Relaxed crystal structures

CoAlF6 (Cmm2), relaxed in r2SCAN+U:
{"group": "Cmm2", "cell": {"a": 7.423, "b": 14.796, "c": 3.7}, "sites": [["Co", "4e", 0, 0.1278, 0], ["Al", "4e", 0, 0.3783, 0.0032], ["F", "2a", 0, 0, 0.9791], ["F", "2b", 0, 0.5, 0.0033], ["F", "4e", 0, 0.128, 0.4989], ["F", "4e", 0, 0.256, 0.0079], ["F", "4e", 0, 0.3781, 0.5032], ["F", "8f", 0.2408, 0.376, 0.0008]]}

Cs2CoVF6 (Pmma), relaxed in r2SCAN+U:
{"group": "Pmma", "cell": {"a": 5.344, "b": 6.262, "c": 10.887}, "sites": [["Cs", "2e", 0.25, 0, 0.3329], ["Cs", "2f", 0.25, 0.5, 0.8345], ["Co", "2a", 0, 0, 0], ["V", "2d", 0, 0.5, 0.5], ["F", "2e", 0.25, 0, 0.857], ["F", "2f", 0.25, 0.5, 0.3536], ["F", "4k", 0.25, 0.2157, 0.0703], ["F", "4k", 0.25, 0.2798, 0.5732]]}

Ag2CoF7 (P-1), relaxed in r2SCAN+U:
{"group": "P-1", "cell": {"a": 3.996, "b": 6.627, "c": 6.714, "alpha": 87.4, "beta": 89.78, "gamma": 89.18}, "sites": [["Ag", "1a", 0, 0, 0], ["Ag", "1g", 0, 0.5, 0.5], ["Co", "1b", 0, 0, 0.5], ["F", "1d", 0.5, 0, 0], ["F", "1f", 0.5, 0, 0.5], ["F", "1h", 0.5, 0.5, 0.5], ["F", "2i", 0.0046, 0.829, 0.2737], ["F", "2i", 0.009, 0.2322, 0.3302]]}

CoF4 (I4/m), relaxed in r2SCAN+U:
{"group": "I4/m", "cell": {"a": 11.513, "c": 3.796}, "sites": [["Co", "8h", 0.0528, 0.2301, 0], ["F", "8h", 0.0495, 0.2149, 0.5], ["F", "8h", 0.1331, 0.0823, 0], ["F", "8h", 0.1871, 0.3, 0], ["F", "8h", 0.3547, 0.0329, 0]]}
